Relaxed structures from a DFT study of perovskite SrTiO3 with 1 Hf for Ti in 4 formula units; (111) film clamped to the lattice of SrRuO3

They can include metastable forms, forms that only their symmetry keeps from distorting, and reference structures, such as a clean host or a free molecule. Many lattices were held, and may come from another functional. Learned potentials proposed many of the starting structures, and made any amorphous part.

A crystal, started in the perovskite structure (1 Hf, 12 O, 4 Sr and 3 Ti atoms), relaxed in PBEsol while clamped as a (111) film:
20
Lattice="3.9125 3.9336 0.0952 3.9001 -3.9001 0 -0.0124 -0.0335 -7.8954" pbc="T T T"
O 3.976 -2.348 -6.069
O 5.51 -0.09 -5.906
O 2.329 0.012 -5.836
Ti 1.955 1.904 -5.766
Hf 5.868 1.923 -5.805
O 3.859 2.285 -5.683
O 2.152 -2.036 -3.872
O 5.704 -1.949 -3.893
Sr 0.016 -0.035 -3.835
Sr 3.906 -0.045 -3.796
O 3.934 1.856 -2.061
O 1.892 -0.025 -1.991
O 5.968 -0.011 -1.853
Ti 5.845 1.907 -1.861
O 3.93 -1.894 -1.783
Ti 1.945 1.889 -1.83
Sr 3.914 -0.048 0.027
O 2.146 1.896 0.022
O 5.717 2.008 0.041
Sr 3.892 3.853 0.06

A crystal, started in the perovskite structure (1 Hf, 12 O, 4 Sr and 3 Ti atoms), relaxed in r2SCAN+rVV10 while clamped as a (111) film:
20
Lattice="3.9192 3.9286 0.0927 3.9096 -3.9096 0 -0.0096 -0.019 -7.912" pbc="T T T"
O 3.983 -2.347 -6.027
O 5.531 -0.092 -5.925
O 2.325 0.015 -5.842
Ti 1.964 1.914 -5.786
Hf 5.884 1.924 -5.821
O 3.869 2.277 -5.743
O 2.093 -2.051 -3.88
O 5.763 -1.945 -3.901
Sr 0.019 -0.032 -3.85
Sr 3.926 -0.037 -3.807
O 1.893 -0.03 -2.001
O 3.934 1.851 -2.015
Ti 5.876 1.917 -1.866
O 3.932 -1.907 -1.835
O 5.97 -0.024 -1.849
Ti 1.965 1.905 -1.842
Sr 3.925 -0.045 0.018
O 2.094 1.879 0.021
O 5.773 1.999 0.041
Sr 3.911 3.864 0.059

A crystal, started in the perovskite structure (1 Hf, 12 O, 4 Sr and 3 Ti atoms), relaxed in LDA while clamped as a (111) film:
20
Lattice="3.8722 3.8985 0.0986 3.8642 -3.8642 0 -0.008 -0.0343 -7.8271" pbc="T T T"
O 3.941 -2.354 -6.014
O 5.431 -0.093 -5.831
O 2.332 0.01 -5.796
Hf 5.815 1.906 -5.752
Ti 1.941 1.887 -5.732
O 3.819 2.286 -5.623
O 2.131 -2.01 -3.835
O 5.643 -1.951 -3.848
Sr 0.025 -0.028 -3.802
Sr 3.878 -0.039 -3.763
O 1.858 -0.033 -1.953
O 3.885 1.827 -2.042
O 3.882 -1.877 -1.759
O 5.908 -0.019 -1.847
Ti 1.95 1.89 -1.828
Ti 5.812 1.91 -1.839
Sr 3.887 -0.038 0.019
O 2.121 1.892 0.035
O 5.638 1.963 0.047
Sr 3.863 3.824 0.054
